Relaxed point defects in Ti4GaN2 (Cmcm)

Each is one defect in a periodic cell, named by the atoms that it adds and removes. Nearby atoms may have rearranged, and its site needn't be the most stable one. Unless it was free, the lattice is the bulk crystal's, which may come from another functional.

Nb in place of one Ti atom (Ga10N20NbTi39), relaxed in r2SCAN:
70
Lattice="-7.7852 -5.168 0 7.7852 -5.168 0 0 0 10.7417" pbc="T T T"
Ti -1.562 -5.161 -0.001
Ti 0.003 -0.002 0.005
N 0.003 -6.558 0.613
N -3.114 -6.549 0.644
N 3.121 -6.549 0.645
N -1.548 -1.385 0.651
N 1.555 -1.385 0.651
Ti -1.563 -7.837 1.105
Ti 1.57 -7.837 1.105
Ti -3.111 -2.664 1.101
Ti 0.004 -2.686 1.117
Ti 3.118 -2.664 1.101
Ga 0.003 -9.198 2.687
Ti -6.229 -6.062 2.687
Ti -3.133 -6.07 2.687
Ti 3.141 -6.07 2.687
Ti 6.236 -6.062 2.687
Nb 0.004 -6.043 2.687
Ga -4.669 -4.034 2.687
Ga -1.596 -4.022 2.687
Ga 1.602 -4.022 2.687
Ga 4.677 -4.034 2.687
Ti -1.563 -7.837 4.268
Ti 1.57 -7.837 4.268
Ti -3.111 -2.664 4.272
Ti 0.003 -2.686 4.257
Ti 3.118 -2.664 4.272
N -3.114 -6.549 4.729
N 3.121 -6.549 4.729
N -1.548 -1.384 4.722
N 1.555 -1.384 4.723
N 0.003 -6.559 4.761
Ti -4.671 -5.165 5.375
Ti -1.563 -5.161 5.373
Ti 1.57 -5.161 5.374
Ti 4.678 -5.165 5.376
Ti 0.004 -0.002 5.368
N -1.554 -8.949 6.024
N 1.561 -8.949 6.023
N -3.111 -3.782 6.026
N 0.004 -3.785 6.023
N 3.118 -3.782 6.026
Ti -3.116 -7.666 6.487
Ti 0.004 -7.668 6.483
Ti 3.123 -7.666 6.486
Ti -1.549 -2.495 6.479
Ti 1.556 -2.494 6.479
Ga -4.672 -6.292 8.058
Ga -1.555 -6.295 8.058
Ga 1.562 -6.295 8.058
Ga 4.679 -6.293 8.058
Ti -6.225 -4.27 8.057
Ti -3.108 -4.273 8.058
Ti 0.004 -4.27 8.057
Ti 3.116 -4.273 8.057
Ti 6.231 -4.27 8.058
Ga 0.003 -1.125 8.058
Ti -3.116 -7.666 9.629
Ti 0.004 -7.668 9.632
Ti 3.123 -7.666 9.629
Ti -1.549 -2.495 9.635
Ti 1.556 -2.495 9.635
N -1.554 -8.949 10.092
N 1.561 -8.949 10.092
N -3.111 -3.782 10.089
N 0.004 -3.785 10.092
N 3.118 -3.782 10.089
Ti -4.671 -5.166 10.739
Ti 1.57 -5.161 10.741
Ti 4.678 -5.165 10.739

Nb in place of one Ga atom (Ga9N20NbTi40), relaxed in r2SCAN:
70
Lattice="-7.7852 -5.168 0 7.7852 -5.168 0 0 0 10.7417" pbc="T T T"
Ti 0 -10.327 0.013
Ti -1.555 -5.164 0.005
Ti 1.555 -5.164 0.005
N 0 -6.525 0.626
N -1.573 -1.401 0.624
N 1.573 -1.401 0.624
N -3.115 -6.548 0.65
N 3.115 -6.548 0.65
Ti -1.521 -7.852 1.1
Ti 1.521 -7.852 1.1
Ti -3.125 -2.677 1.113
Ti 0 -2.658 1.092
Ti 3.125 -2.677 1.113
Nb 0 -9.299 2.685
Ti -6.2 -6.087 2.685
Ti -3.113 -6.056 2.685
Ti 0 -6.066 2.685
Ti 3.113 -6.056 2.685
Ti 6.2 -6.087 2.685
Ga -4.733 -4.036 2.685
Ga -1.542 -4.033 2.685
Ga 1.542 -4.033 2.685
Ga 4.733 -4.036 2.685
Ti -1.521 -7.852 4.271
Ti 1.521 -7.852 4.271
Ti -3.125 -2.677 4.258
Ti 0 -2.658 4.279
Ti 3.125 -2.677 4.258
N -3.115 -6.548 4.72
N 0 -6.525 4.744
N 3.115 -6.548 4.72
N -1.573 -1.401 4.746
N 1.573 -1.401 4.746
Ti 0 -10.327 5.358
Ti -4.674 -5.166 5.386
Ti -1.555 -5.164 5.366
Ti 1.555 -5.164 5.366
Ti 4.674 -5.166 5.386
N -1.561 -8.935 6.036
N 1.561 -8.935 6.036
N -3.117 -3.781 6.02
N 0 -3.791 6.025
N 3.117 -3.781 6.02
Ti -3.12 -7.654 6.479
Ti 3.12 -7.654 6.479
Ti 0 -7.648 6.5
Ti -1.559 -2.518 6.493
Ti 1.559 -2.518 6.493
Ga -4.68 -6.287 8.056
Ga -1.575 -6.292 8.056
Ga 1.575 -6.292 8.056
Ga 4.68 -6.287 8.056
Ti -6.229 -4.26 8.056
Ti -3.124 -4.27 8.056
Ti 0 -4.294 8.056
Ti 3.124 -4.27 8.056
Ti 6.229 -4.26 8.056
Ga 0 -1.111 8.056
Ti -3.12 -7.654 9.633
Ti 3.12 -7.654 9.633
Ti 0 -7.648 9.612
Ti -1.559 -2.518 9.62
Ti 1.559 -2.518 9.62
N -1.561 -8.935 10.076
N 1.561 -8.935 10.076
N -3.117 -3.781 10.093
N 0 -3.791 10.088
N 3.117 -3.781 10.093
Ti -4.674 -5.166 10.726
Ti 4.674 -5.166 10.726

Nb in place of one N atom (Ga10N19NbTi40), relaxed in r2SCAN:
70
Lattice="-7.7852 -5.168 0 7.7852 -5.168 0 0 0 10.7417" pbc="T T T"
Ti -4.759 -5.162 0.011
Ti 4.788 -5.158 0.005
N 3.227 -6.571 0.62
N -1.546 -1.367 0.645
N 1.551 -1.387 0.649
N -3.184 -6.558 0.652
Nb 0.174 -5.693 0.734
Ti 1.624 -7.855 1.116
Ti -1.547 -7.807 1.111
Ti -3.1 -2.671 1.125
Ti 3.108 -2.677 1.118
Ti -0.015 -2.636 1.059
Ga 0.007 -9.162 2.703
Ti -6.256 -6.07 2.696
Ti -3.108 -6.081 2.716
Ti 3.069 -6.062 2.681
Ti 6.256 -6.063 2.699
Ga -4.676 -4.068 2.695
Ga -1.514 -4.082 2.652
Ga 1.47 -4.097 2.683
Ga 4.681 -4.062 2.669
Ti -0.068 -6.206 3.039
Ti -3.116 -2.693 4.238
Ti 3.096 -2.711 4.237
Ti -1.589 -7.913 4.336
Ti 1.572 -7.899 4.334
Ti -0.011 -2.698 4.277
N -3.138 -6.589 4.731
N 3.121 -6.576 4.717
N -1.566 -1.409 4.719
N 1.551 -1.415 4.716
N 0 -6.632 4.939
Ti -4.67 -5.21 5.355
Ti -1.577 -5.193 5.418
Ti 1.567 -5.192 5.408
Ti 4.662 -5.205 5.359
Ti -0.004 -0.04 5.396
N -3.11 -3.806 5.997
N 3.108 -3.797 5.994
N -1.556 -9.002 6.069
N 1.551 -9.001 6.058
N -0.004 -3.803 6.053
Ti -3.115 -7.69 6.478
Ti 3.122 -7.7 6.466
Ti -1.559 -2.514 6.477
Ti 1.548 -2.512 6.471
Ti -0.002 -7.726 6.578
Ga -4.656 -6.322 8.033
Ga -1.579 -6.257 8.033
Ga 1.603 -6.262 7.993
Ga 4.648 -6.298 8.023
Ti -3.151 -4.26 8.017
Ti 3.162 -4.224 8.011
Ga -0.002 -1.147 8.04
Ti -6.214 -4.333 8.059
Ti 0 -4.28 8.102
Ti 6.224 -4.319 8.075
Ti 0.031 -7.684 9.567
Ti 3.092 -7.661 9.59
Ti -3.062 -7.624 9.617
Ti 1.567 -2.466 9.612
Ti -1.588 -2.449 9.602
N -3.21 -3.71 10.045
N 3.236 -3.681 10.048
N -1.53 -8.926 10.093
N 1.562 -8.949 10.081
N -0.036 -3.749 10.089
Ti 2.04 -5.181 10.43
Ti -1.963 -5.104 10.624
Ti 0.012 -10.311 10.738
